Relaxed structures from a DFT study of the intrinsic stacking fault on (111) in a random zinc-blende Ga0.667In0.333As alloy

They can include metastable forms and reference structures, such as a clean host or a free molecule. Learned potentials proposed many of the starting structures, and made any amorphous part.

The alloy (As72Ga48In24), relaxed in r2SCAN:
144
Lattice="12.3366 -7.1226 0 0 14.2451 0 2.0561 1.1871 20.1731" pbc="T T T"
Ga 8.213 -2.354 0.444
In 12.305 -2.321 0.39
Ga 6.207 1.126 0.382
In 2.1 1.167 0.373
Ga 10.229 1.175 0.408
In 12.334 4.739 0.427
Ga 4.138 4.769 0.379
In 2.081 8.335 0.4
Ga 6.195 8.314 0.432
Ga 10.185 8.324 0.406
Ga 4.157 11.87 0.434
Ga 8.21 4.761 0.467
As 6.172 1.032 2.834
As 3.961 4.807 2.837
As 8.257 -2.343 2.943
As 10.434 1.118 2.877
As 8.315 4.792 2.917
As 10.162 8.265 2.873
As 6.122 8.453 2.899
As 4.076 11.87 2.92
As 12.351 -2.26 3.004
As 2.018 1.017 2.97
As 12.366 4.709 3.047
As 2.065 8.343 3.031
Ga 6.137 -1.248 3.745
Ga 10.33 5.936 3.744
Ga 8.199 9.525 3.675
In 12.293 -4.753 3.802
Ga 10.312 -1.166 3.786
In 4.097 2.348 3.777
In 8.276 2.297 3.752
Ga 12.366 2.363 3.822
Ga 2.036 6.002 3.825
In 6.121 5.975 3.764
Ga 4.074 9.557 3.76
Ga 2.057 12.986 3.839
As 8.234 9.471 6.131
As 6.009 -1.143 6.244
As 10.411 5.874 6.214
As 3.954 9.595 6.243
As 10.422 -1.141 6.27
As 12.342 2.376 6.309
As 2.081 5.972 6.319
As 2.029 13.083 6.32
As 12.474 -4.677 6.414
As 8.223 2.168 6.382
As 4.101 2.377 6.41
As 6.03 5.84 6.383
In 8.213 -2.334 7.069
Ga 12.416 -2.337 7.149
Ga 10.356 1.167 7.126
In 8.264 4.683 7.13
Ga 12.384 4.72 7.143
Ga 2.027 8.322 7.147
In 6.088 8.355 7.125
Ga 4.023 11.9 7.123
Ga 2.091 1.167 7.189
Ga 6.104 1.158 7.158
Ga 4.019 4.709 7.206
In 10.324 8.303 7.212
As 12.447 -2.458 9.63
As 6.045 1.241 9.625
As 10.444 1.241 9.582
As 3.966 11.831 9.61
As 8.239 -2.46 9.688
As 2.028 1.116 9.67
As 3.986 4.683 9.679
As 12.359 4.745 9.658
As 8.359 4.864 9.732
As 2.078 8.29 9.659
As 6.14 8.472 9.744
As 10.284 8.31 9.853
Ga 12.386 -4.781 10.5
In 6.107 -1.216 10.55
In 10.351 -1.186 10.536
Ga 4.005 2.341 10.499
In 8.261 2.374 10.484
Ga 12.418 2.397 10.5
Ga 2.025 5.934 10.496
In 6.126 5.968 10.498
Ga 4.058 9.54 10.492
Ga 2.021 13.037 10.519
Ga 10.381 5.936 10.559
Ga 8.216 9.506 10.559
As 12.431 -4.821 12.97
As 3.993 2.291 12.979
As 12.41 2.362 13.005
As 10.421 5.835 13.013
As 1.928 5.892 12.97
As 4.085 9.646 12.957
As 8.115 9.596 12.994
As 2.073 13.047 13.023
As 10.292 -1.061 13.149
As 8.345 2.308 13.091
As 6.144 5.918 13.089
As 6.181 -1.142 13.175
Ga 10.37 3.488 13.843
Ga 2.034 3.566 13.828
Ga 12.377 7.097 13.815
Ga 2.064 10.719 13.833
In 10.321 -3.565 13.888
Ga 4.093 -0.02 13.868
Ga 8.244 0.021 13.942
Ga 12.344 0.036 13.895
In 6.145 3.461 13.907
In 8.295 7.136 13.877
In 4.03 7.187 13.899
Ga 6.112 10.73 13.87
As 4.187 -0.058 16.339
As 10.276 3.432 16.301
As 2.053 3.723 16.314
As 12.215 7.167 16.278
As 2.17 10.638 16.309
As 6.109 10.606 16.339
As 12.357 0.012 16.386
As 8.247 0.098 16.391
As 10.391 -3.604 16.499
As 6.034 3.486 16.514
As 4.114 7.143 16.525
As 8.229 7.233 16.492
Ga 4.159 11.851 17.148
Ga 12.355 -2.332 17.236
Ga 6.175 1.137 17.231
In 2.035 1.235 17.154
Ga 10.318 1.161 17.224
In 12.352 4.717 17.199
Ga 4.081 4.785 17.227
Ga 2.051 8.328 17.196
In 8.217 -2.369 17.27
In 8.212 4.728 17.3
Ga 6.163 8.32 17.26
Ga 10.28 8.325 17.298
As 14.28 1.312 19.634
As 4.237 11.964 19.621
As 12.223 -2.408 19.723
As 6.295 1.096 19.69
As 10.292 1.161 19.726
As 4.198 4.826 19.674
As 6.292 8.281 19.723
As 14.251 -5.849 19.756
As 12.213 4.694 19.82
As 10.262 8.283 19.778
As 8.24 -2.38 19.894
As 8.243 4.715 19.932

The alloy (As72Ga48In24), relaxed in r2SCAN:
144
Lattice="12.3366 -7.1226 0 0 14.2451 0 -2.0561 1.1871 20.1729" pbc="T T T"
Ga 8.215 -2.366 0.421
In 12.285 -2.325 0.386
Ga 6.213 1.128 0.385
In 2.092 1.175 0.375
Ga 10.216 1.166 0.397
Ga 4.144 4.772 0.41
Ga 8.219 4.757 0.424
In 2.071 8.34 0.416
Ga 6.216 8.317 0.42
Ga 10.172 8.321 0.407
In -0.021 11.872 0.439
Ga 4.156 -2.363 0.46
As 6.201 1.035 2.838
As 8.274 -2.361 2.913
As 10.412 1.108 2.866
As 3.977 4.809 2.877
As 8.333 4.791 2.861
As 10.145 8.263 2.879
As 6.168 8.459 2.882
As 4.092 -2.359 2.954
As 2.007 1.029 2.971
As -0.023 4.856 2.999
As 2.047 8.352 3.05
As -0.008 11.855 3.062
Ga 8.223 -4.703 3.74
Ga 6.206 -1.249 3.742
In 6.178 5.984 3.734
Ga 4.113 9.536 3.705
Ga 10.278 -1.166 3.801
In 4.111 2.321 3.779
In 8.289 2.335 3.76
In -0.069 2.365 3.806
Ga 2 5.986 3.8
Ga 10.282 5.953 3.789
Ga -0.021 9.499 3.802
Ga 2.033 12.995 3.835
As 8.368 -4.672 6.233
As 6.325 -1.146 6.236
As 4.14 9.471 6.155
As 10.291 -1.142 6.299
As 1.937 5.839 6.268
As 6.309 5.853 6.343
As 10.239 5.975 6.29
As -0.18 9.573 6.272
As 1.914 13.091 6.309
As 4.123 2.174 6.405
As -0.025 2.365 6.428
As 8.246 2.386 6.398
Ga 8.305 -2.363 7.101
In 4.133 -2.338 7.091
Ga 6.251 1.159 7.138
In 1.98 8.337 7.104
Ga -0.106 11.9 7.115
Ga 1.995 1.161 7.169
Ga 10.248 1.183 7.191
Ga -0.083 4.723 7.152
In 4.127 4.685 7.162
Ga 8.297 4.725 7.202
In 6.254 8.326 7.197
Ga 10.284 8.3 7.16
As 8.336 -2.476 9.594
As 1.928 1.244 9.632
As 6.327 1.23 9.594
As -0.118 4.692 9.64
As 10.233 8.244 9.649
As -0.159 11.829 9.606
As 10.303 1.154 9.687
As 8.256 4.744 9.698
As 2.028 8.466 9.727
As 4.13 11.787 9.704
As 4.228 4.864 9.757
As 6.184 8.322 9.842
Ga 8.273 -4.777 10.51
In 6.254 -1.199 10.537
Ga 10.25 -1.209 10.482
Ga -0.118 2.35 10.474
In 4.144 2.37 10.494
Ga 8.303 2.386 10.515
Ga 10.248 5.926 10.53
In 2 5.973 10.516
Ga -0.05 9.537 10.49
Ga 4.105 9.501 10.549
In 1.986 13.026 10.544
Ga 6.264 5.946 10.553
As 10.15 -1.24 12.961
As -0.125 2.292 12.962
As 8.296 2.36 13.015
As 6.303 5.84 13.01
As 10.302 5.931 13.029
As 8.32 9.427 12.975
As -0.024 9.644 12.955
As 3.997 9.591 12.988
As 6.182 -1.063 13.149
As 4.229 2.308 13.099
As 2.02 5.918 13.102
As 2.066 -1.145 13.172
Ga 10.263 -3.558 13.831
Ga 6.255 3.492 13.843
Ga 10.293 3.597 13.831
Ga 8.263 7.097 13.811
In 6.202 -3.567 13.881
Ga 4.13 0.018 13.938
Ga 8.235 0.031 13.895
In 2.024 3.457 13.906
In 4.176 7.135 13.881
In -0.093 7.188 13.904
Ga 1.999 10.729 13.875
Ga -0.016 14.23 13.872
As 10.288 -3.399 16.316
As 6.167 3.434 16.299
As 10.407 3.515 16.307
As 8.11 7.167 16.271
As 1.998 10.606 16.347
As 0.08 14.191 16.346
As 8.251 0.01 16.384
As 4.136 0.098 16.387
As 6.279 -3.603 16.489
As 1.921 3.485 16.515
As 0.005 7.145 16.531
As 4.117 7.233 16.494
In 10.261 -5.886 17.156
Ga 8.246 -2.338 17.223
Ga 2.067 1.139 17.24
Ga 6.207 1.159 17.214
Ga 10.277 1.206 17.199
In 8.249 4.715 17.184
Ga -0.025 4.789 17.24
Ga 0.051 11.856 17.164
In 4.106 -2.367 17.268
In 4.098 4.727 17.297
Ga 2.052 8.321 17.276
Ga 6.172 8.327 17.28
As 10.164 1.311 19.637
As 0.117 11.974 19.644
As 8.105 -2.419 19.705
As 2.18 1.103 19.702
As 6.173 1.154 19.714
As 0.085 4.837 19.691
As 2.178 8.286 19.745
As 10.131 -5.844 19.759
As 8.105 4.684 19.801
As 6.152 8.28 19.752
As 4.117 -2.376 19.891
As 4.127 4.715 19.93

The alloy (As72Ga48In24), relaxed in r2SCAN:
144
Lattice="12.3366 -7.1226 0 0 14.2451 0 0 -2.3742 20.1717" pbc="T T T"
Ga 10.176 -5.922 0.407
Ga 4.153 -2.38 0.442
Ga 8.219 -2.368 0.428
In 12.294 -2.329 0.385
Ga 6.209 1.117 0.414
In 2.086 1.163 0.371
Ga 10.232 1.161 0.392
In 12.323 4.738 0.443
Ga 4.135 4.769 0.397
Ga 8.222 4.761 0.44
In 2.08 8.341 0.399
Ga 6.204 8.327 0.444
As 10.157 -5.972 2.876
As 4.08 -2.379 2.929
As 8.274 -2.36 2.921
As 6.184 1.015 2.875
As 10.442 1.102 2.856
As 3.952 4.812 2.856
As 8.343 4.802 2.878
As 6.145 8.482 2.918
As 12.326 -2.265 2.998
As 1.996 1.013 2.967
As 2.057 8.362 3.029
As 0.012 11.84 3.067
Ga 8.23 -4.705 3.744
Ga 6.173 -1.298 3.746
In 8.308 2.32 3.711
In 6.152 5.982 3.692
In 12.279 -4.751 3.821
Ga 2.055 -1.263 3.837
Ga 10.291 -1.168 3.795
In 4.08 2.333 3.768
Ga 1.995 6.019 3.797
Ga 10.321 5.963 3.776
Ga 0.007 9.486 3.823
Ga 4.077 9.552 3.776
As 8.377 -4.702 6.236
As 6.168 -1.388 6.239
As 2.046 -1.198 6.317
As 10.292 -1.168 6.292
As 8.367 2.297 6.328
As 12.287 2.394 6.31
As 6.179 5.901 6.289
As 1.898 6.028 6.272
As 10.419 6.026 6.262
As 3.967 9.547 6.264
As 3.989 2.287 6.39
As 0.013 2.414 6.446
Ga 4.059 -2.385 7.11
Ga 8.292 -2.382 7.068
In 6.2 1.091 7.133
Ga 1.962 8.349 7.115
In 6.175 8.374 7.098
Ga 0.021 11.864 7.125
Ga 10.343 -5.92 7.152
Ga 12.296 -2.342 7.18
Ga 1.981 1.126 7.189
Ga 10.338 1.146 7.189
In 4.014 4.782 7.186
In 8.323 4.753 7.228
As 8.378 -2.315 9.539
As 10.371 -6.041 9.63
As 3.994 -2.304 9.584
As 12.303 4.687 9.626
As 1.909 8.273 9.606
As 1.936 1.107 9.667
As 10.314 1.176 9.687
As 6.297 1.288 9.735
As 0.012 4.734 9.682
As 6.181 8.236 9.71
As 4.071 4.9 9.791
As 8.245 4.75 9.865
Ga 12.301 -4.765 10.474
In 8.295 -4.733 10.532
Ga 1.949 -1.227 10.481
In 6.204 -1.197 10.487
Ga 10.346 -1.172 10.51
In 4.068 2.387 10.513
Ga 12.309 2.367 10.512
Ga 10.338 5.896 10.517
Ga 1.992 5.987 10.51
In 4.044 9.488 10.538
Ga 8.323 2.369 10.554
Ga 6.164 5.946 10.558
As 12.208 -4.796 12.957
As 1.938 -1.277 12.965
As 10.344 -1.202 13.012
As 8.36 2.272 13.012
As 10.383 5.86 12.979
As 6.06 6.032 12.994
As 2.025 6.089 12.968
As 0.018 9.493 13.019
As 8.238 -4.616 13.145
As 6.287 -1.26 13.092
As 4.087 2.348 13.101
As 4.122 9.546 13.168
Ga 12.324 -7.118 13.825
Ga 8.307 -0.072 13.848
Ga 10.318 3.533 13.814
Ga 0.002 7.163 13.829
Ga 6.186 -3.543 13.943
Ga 10.291 -3.527 13.896
In 4.086 -0.11 13.91
In 1.971 3.624 13.896
In 6.236 3.574 13.883
In 8.266 7.122 13.875
Ga 4.057 7.174 13.869
Ga 2.037 10.666 13.873
As 8.218 -0.126 16.305
As 0.006 0.166 16.31
As 10.159 3.609 16.275
As 0.116 7.081 16.303
As 4.053 7.051 16.34
As 2.133 10.633 16.345
As 6.191 -3.46 16.392
As 10.304 -3.546 16.385
As 3.979 -0.076 16.518
As 2.064 3.586 16.524
As 6.174 3.672 16.498
As 8.337 7.086 16.486
Ga 2.101 8.295 17.15
Ga 10.303 -5.895 17.222
Ga 4.122 -2.422 17.244
Ga 8.26 -2.399 17.223
Ga 2.029 1.228 17.231
In 10.3 1.157 17.19
Ga 0 4.768 17.189
In 12.313 4.799 17.152
In 6.154 1.166 17.313
Ga 4.111 4.764 17.269
Ga 8.223 4.772 17.29
In 6.163 8.317 17.265
As 12.229 -2.257 19.626
As 2.172 8.407 19.624
As 10.167 -5.979 19.704
As 4.237 -2.467 19.706
As 8.231 -2.409 19.727
As 2.14 1.263 19.679
As 4.24 4.722 19.738
As 10.162 1.121 19.807
As 8.203 4.724 19.767
As 12.184 4.828 19.756
As 6.185 1.146 19.948
As 6.18 8.305 19.887

The alloy (As72Ga48In24), relaxed in r2SCAN:
144
Lattice="12.3366 -7.1226 0 0 14.2451 0 -2.0561 1.1871 20.1747" pbc="T T T"
Ga 8.212 -2.359 0.423
In 12.29 -2.33 0.4
Ga 6.211 1.139 0.385
In 2.092 1.165 0.391
Ga 10.232 1.16 0.404
Ga 4.134 4.777 0.386
Ga 8.224 4.76 0.43
In 2.079 8.333 0.42
Ga 6.206 8.33 0.427
Ga 10.176 8.314 0.407
In -0.004 11.857 0.439
Ga 4.161 -2.363 0.453
As 6.182 1.055 2.838
As 3.954 4.822 2.848
As 4.092 -2.355 2.944
As 8.254 -2.347 2.915
As 10.433 1.098 2.873
As 8.332 4.799 2.87
As 10.144 8.253 2.877
As 6.146 8.481 2.894
As 2.005 1.017 2.99
As -0.022 4.852 3.017
As 2.059 8.34 3.055
As 0.021 11.826 3.063
Ga 8.22 -4.696 3.712
Ga 6.181 -1.227 3.742
In 8.299 2.327 3.718
In 6.15 5.994 3.686
Ga 4.088 9.559 3.738
Ga 10.268 -1.181 3.797
In -0.074 2.357 3.804
In 4.092 2.358 3.764
Ga 10.321 5.928 3.764
Ga 1.998 5.987 3.83
Ga 0.01 9.476 3.825
Ga 2.051 12.978 3.85
As 8.328 -4.664 6.18
As 6.188 -1.012 6.22
As 10.404 5.851 6.24
As 4.021 9.589 6.193
As 10.258 -1.194 6.282
As 8.375 2.333 6.337
As 1.908 5.85 6.305
As 6.173 5.938 6.275
As -0.003 9.456 6.3
As 2.041 13.038 6.322
As -0.065 2.325 6.417
As 3.985 2.344 6.382
In 6.179 -3.488 7.123
Ga 10.282 -3.528 7.143
Ga 4.08 -0.013 7.06
Ga 8.273 0.021 7.119
Ga -0.074 7.114 7.119
In 4.045 7.144 7.149
Ga 2.011 10.673 7.089
Ga -0.003 14.209 7.15
Ga 1.947 3.512 7.152
In 6.199 3.509 7.194
Ga 10.354 3.547 7.152
In 8.309 7.14 7.152
As 4.119 -0.056 9.508
As 10.218 -3.526 9.642
As 8.319 0.088 9.604
As 1.905 3.486 9.613
As -0.134 7.185 9.609
As 2.057 10.525 9.571
As -0.131 14.265 9.634
As 10.316 3.616 9.656
As 6.323 3.625 9.799
As 4.246 7.132 9.77
As 8.273 7.125 9.787
As 6.199 10.549 9.753
Ga -0.024 9.512 10.444
In 6.227 -1.189 10.53
Ga 10.242 -1.173 10.471
Ga -0.123 2.354 10.465
In 4.12 2.362 10.485
Ga 8.336 2.395 10.535
In 2.012 5.953 10.479
Ga 4.107 9.472 10.498
Ga 8.271 9.465 10.54
In 2.017 13.002 10.504
Ga 10.277 5.93 10.559
Ga 6.265 5.951 10.578
As -0.006 9.631 12.931
As 10.148 -1.239 12.962
As -0.134 2.287 12.964
As 8.316 2.355 13.04
As 6.295 5.851 13.04
As 8.312 9.418 13.007
As 3.993 9.604 12.954
As 2.078 -1.145 13.148
As 4.217 2.317 13.1
As 2.026 5.913 13.079
As 10.309 5.917 13.062
As 6.173 -1.045 13.15
Ga 10.258 -3.558 13.839
Ga 6.256 3.492 13.842
Ga 10.316 3.581 13.844
Ga 8.266 7.091 13.841
In 6.191 -3.555 13.877
Ga 4.123 0.029 13.943
Ga 8.236 0.029 13.908
In 2.012 3.461 13.911
In -0.085 7.18 13.897
In 4.162 7.155 13.88
Ga 2.003 10.73 13.861
Ga -0.006 14.224 13.87
As 10.283 -3.4 16.323
As 6.167 3.434 16.301
As 10.416 3.508 16.317
As 8.11 7.164 16.296
As 2 10.61 16.333
As 0.088 14.19 16.345
As 8.248 0.008 16.395
As 4.133 0.105 16.392
As 6.273 -3.599 16.488
As 1.918 3.49 16.519
As 0.008 7.142 16.527
As 4.112 7.241 16.492
In 10.269 -5.89 17.162
Ga 8.242 -2.34 17.234
Ga 2.067 1.144 17.245
Ga 6.206 1.163 17.222
Ga 10.283 1.199 17.203
In 8.253 4.706 17.193
Ga -0.031 4.787 17.242
Ga 0.058 11.854 17.163
In 4.103 -2.363 17.264
In 4.1 4.733 17.294
Ga 2.05 8.328 17.269
Ga 6.166 8.332 17.288
As 10.174 1.301 19.64
As 0.131 11.964 19.641
As 8.107 -2.421 19.718
As 2.183 1.106 19.705
As 6.178 1.16 19.723
As 0.08 4.825 19.691
As 2.182 8.29 19.735
As 8.112 4.678 19.812
As 6.147 8.285 19.761
As 10.137 8.389 19.766
As 4.121 -2.371 19.885
As 4.129 4.723 19.927

The alloy (As72Ga48In24), relaxed in r2SCAN:
144
Lattice="12.3366 -7.1226 0 0 14.2451 0 0 -2.3742 20.1741" pbc="T T T"
Ga 8.21 -2.354 0.432
In 12.286 -2.327 0.388
Ga 6.208 1.145 0.385
In 2.092 1.17 0.386
Ga 10.231 1.166 0.402
In 12.331 4.738 0.443
Ga 4.134 4.773 0.388
Ga 8.223 4.766 0.441
In 2.079 8.336 0.403
Ga 6.204 8.333 0.433
Ga 10.176 8.317 0.41
Ga 4.162 -2.362 0.453
As 6.18 1.065 2.838
As 3.957 4.81 2.849
As 10.154 -5.996 2.881
As 4.097 -2.36 2.945
As 8.253 -2.343 2.928
As 10.433 1.101 2.87
As 8.337 4.799 2.882
As 6.146 8.483 2.905
As 12.31 -2.28 3.001
As 2.012 1.015 2.984
As 2.057 8.333 3.036
As 0.025 11.821 3.065
Ga 8.231 -4.699 3.716
Ga 6.176 -1.209 3.747
In 8.3 2.325 3.728
In 6.15 5.992 3.688
Ga 4.074 9.554 3.742
In 12.275 -4.769 3.808
Ga 2.056 -1.268 3.837
Ga 10.277 -1.175 3.793
In 4.089 2.351 3.794
Ga 10.33 5.926 3.777
Ga 1.992 5.979 3.796
Ga 0.016 9.468 3.822
As 8.352 -4.663 6.181
As 6.177 -0.975 6.226
As 3.988 9.589 6.199
As 2.043 -1.199 6.304
As 10.28 -1.174 6.277
As 8.373 2.334 6.347
As 1.9 5.848 6.26
As 6.166 5.943 6.278
As 10.418 5.851 6.256
As 0.004 9.449 6.299
As 12.297 -4.793 6.423
As 3.977 2.342 6.42
In 6.173 -3.474 7.022
Ga 10.317 -3.504 7.118
Ga 4.052 -0.019 7.116
Ga 8.289 0.016 7.126
Ga 12.296 -0.01 7.137
Ga 10.366 3.531 7.15
In 4.016 7.13 7.123
In 8.312 7.133 7.149
Ga 1.983 10.704 7.104
Ga 0.02 -0.033 7.159
In 6.198 3.514 7.209
Ga 1.952 3.55 7.177
As 6.165 -3.616 9.618
As 10.365 -3.46 9.601
As 3.97 -0.1 9.585
As 8.365 0.051 9.612
As 0.022 7.164 9.645
As 1.922 10.71 9.601
As 12.293 -7.108 9.65
As 1.925 3.635 9.653
As 10.327 3.558 9.65
As 4.102 6.972 9.735
As 6.309 3.565 9.817
As 8.263 6.996 9.778
Ga 12.292 -4.736 10.461
Ga 1.945 -1.221 10.47
In 6.197 -1.172 10.484
Ga 10.359 -1.151 10.5
In 4.069 2.364 10.475
Ga 8.343 2.358 10.504
Ga 12.316 2.374 10.503
Ga 2.006 5.95 10.504
Ga 6.182 5.908 10.549
Ga 10.333 5.877 10.509
In 8.296 -4.746 10.561
In 4.042 9.465 10.561
As 12.194 -4.809 12.955
As 1.933 -1.278 12.967
As 10.356 -1.201 13.015
As 8.371 2.269 12.985
As 10.372 5.834 12.983
As 6.058 6.033 12.995
As 2.031 6.066 12.974
As 0.025 9.481 13.023
As 6.286 -1.227 13.097
As 4.081 2.346 13.077
As 8.233 -4.616 13.175
As 4.127 9.546 13.19
Ga 12.311 -7.131 13.825
Ga 8.319 -0.065 13.847
Ga 10.323 3.514 13.823
Ga 0.013 7.152 13.838
Ga 6.185 -3.521 13.943
Ga 10.291 -3.528 13.903
In 4.075 -0.101 13.917
In 1.964 3.603 13.902
In 6.238 3.565 13.862
In 8.265 7.114 13.886
Ga 4.056 7.166 13.877
Ga 2.036 10.663 13.879
As 12.335 -6.964 16.314
As 8.225 -0.124 16.304
As 10.16 3.598 16.283
As 4.055 7.046 16.346
As 0.125 7.076 16.313
As 6.19 -3.451 16.393
As 10.305 -3.549 16.392
As 2.132 10.629 16.351
As 3.975 -0.074 16.523
As 2.062 3.576 16.529
As 6.174 3.67 16.48
As 8.334 7.08 16.495
Ga 10.299 -5.898 17.233
Ga 4.119 -2.42 17.245
Ga 8.263 -2.395 17.224
Ga 2.022 1.221 17.238
In 10.306 1.151 17.201
Ga 0.001 4.765 17.197
In 12.313 4.795 17.161
Ga 2.108 8.293 17.163
In 6.156 1.17 17.298
Ga 4.112 4.758 17.265
Ga 8.221 4.764 17.289
In 6.163 8.324 17.262
As 12.226 -2.254 19.634
As 2.184 8.41 19.639
As 10.158 -5.978 19.717
As 4.237 -2.453 19.705
As 8.231 -2.395 19.726
As 2.134 1.267 19.686
As 4.241 4.727 19.733
As 10.164 1.126 19.817
As 8.202 4.726 19.766
As 12.19 4.833 19.766
As 6.186 1.167 19.929
As 6.178 8.317 19.886

The alloy (As72Ga48In24), relaxed in r2SCAN:
144
Lattice="12.3366 -7.1226 0 0 14.2451 0 2.0561 1.1871 20.1724" pbc="T T T"
Ga 8.209 -2.352 0.435
In 12.288 -2.335 0.388
Ga 6.21 1.14 0.387
In 2.084 1.16 0.37
Ga 10.229 1.163 0.418
In 12.333 4.734 0.442
Ga 4.139 4.773 0.385
In 2.078 8.328 0.406
Ga 6.204 8.326 0.436
Ga 10.178 8.319 0.415
Ga 4.158 11.878 0.44
Ga 8.218 4.767 0.451
As 6.193 1.061 2.841
As 3.974 4.816 2.847
As 8.255 -2.335 2.929
As 10.438 1.102 2.89
As 8.334 4.811 2.894
As 10.159 8.262 2.885
As 6.149 8.478 2.907
As 4.094 11.885 2.928
As 12.32 -2.28 3.001
As 2.002 1.008 2.967
As 2.068 8.33 3.038
As 12.37 4.704 3.064
Ga 6.161 -1.221 3.74
In 4.082 2.342 3.744
In 8.304 2.337 3.742
In 6.151 5.999 3.738
Ga 4.083 9.559 3.734
Ga 8.226 9.556 3.706
In 12.283 -4.765 3.821
Ga 10.287 -1.184 3.807
Ga 12.368 2.352 3.82
Ga 10.337 5.937 3.768
Ga 2.006 5.972 3.795
Ga 2.066 12.978 3.841
As 6.148 -1.003 6.217
As 10.433 5.86 6.241
As 4.005 9.596 6.19
As 8.337 9.592 6.168
As 10.287 -1.197 6.293
As 12.37 2.335 6.294
As 1.916 5.833 6.258
As 6.16 5.948 6.339
As 2.062 13.043 6.313
As 12.31 -4.797 6.44
As 3.958 2.325 6.359
As 8.373 2.342 6.364
Ga 10.306 -3.548 7.142
Ga 4.055 0.004 7.137
Ga 8.258 -0.007 7.055
Ga 12.317 -0.007 7.105
Ga 10.395 3.545 7.125
In 8.336 7.153 7.136
Ga 2.021 10.707 7.126
In 6.173 10.76 7.086
Ga 1.978 3.536 7.186
In 6.149 3.481 7.188
Ga 12.379 7.08 7.164
In 3.994 7.159 7.151
As 8.206 -0.057 9.502
As 10.286 -3.683 9.633
As 3.98 0.025 9.628
As 12.428 0.087 9.59
As 10.434 3.626 9.609
As 2.081 10.726 9.637
As 2.005 3.598 9.671
As 12.375 7.104 9.658
As 6.16 10.524 9.702
As 6.015 3.474 9.786
As 8.37 7.135 9.763
As 3.966 7.198 9.774
Ga 12.355 -4.791 10.454
In 6.117 -1.226 10.541
In 10.326 -1.195 10.493
Ga 3.97 2.333 10.524
In 8.281 2.36 10.475
Ga 12.42 2.407 10.488
Ga 1.989 5.946 10.518
Ga 10.388 5.926 10.511
In 6.147 5.968 10.532
Ga 4.061 9.529 10.52
Ga 8.243 9.474 10.511
Ga 2.033 13.051 10.511
As 12.405 -4.843 12.944
As 3.965 2.281 13.008
As 12.415 2.357 13.007
As 10.415 5.829 12.987
As 1.906 5.875 12.995
As 4.092 9.648 12.985
As 8.119 9.599 12.964
As 2.074 13.044 13.028
As 10.282 -1.059 13.122
As 8.357 2.315 13.092
As 6.152 5.928 13.126
As 6.189 -1.13 13.175
Ga 2.002 3.547 13.84
Ga 10.378 3.492 13.845
Ga 12.368 7.085 13.807
Ga 2.064 10.718 13.844
In 10.315 -3.561 13.875
Ga 4.09 -0.028 13.885
Ga 8.25 0.029 13.942
Ga 12.328 0.033 13.899
In 6.14 3.457 13.898
In 8.309 7.15 13.882
In 4.019 7.181 13.91
Ga 6.125 10.738 13.869
As 10.282 3.44 16.302
As 2.046 3.718 16.324
As 12.213 7.164 16.271
As 2.174 10.638 16.318
As 6.117 10.61 16.339
As 4.192 -0.062 16.353
As 12.35 0.013 16.388
As 8.251 0.105 16.391
As 10.39 -3.6 16.486
As 6.035 3.486 16.509
As 4.114 7.143 16.536
As 8.236 7.24 16.494
Ga 12.349 -2.334 17.235
Ga 6.179 1.141 17.238
In 2.031 1.227 17.155
Ga 10.317 1.169 17.226
In 12.357 4.719 17.206
Ga 4.081 4.781 17.23
Ga 2.048 8.325 17.199
Ga 4.165 11.847 17.159
In 8.221 -2.363 17.267
In 8.211 4.732 17.293
Ga 6.167 8.324 17.264
Ga 10.284 8.333 17.293
As 14.276 1.302 19.638
As 4.237 11.96 19.633
As 12.21 -2.417 19.718
As 6.294 1.104 19.699
As 10.287 1.165 19.727
As 4.194 4.823 19.682
As 6.296 8.286 19.73
As 14.238 -5.861 19.757
As 12.216 4.684 19.826
As 10.261 8.288 19.769
As 8.235 -2.374 19.889
As 8.244 4.723 19.926
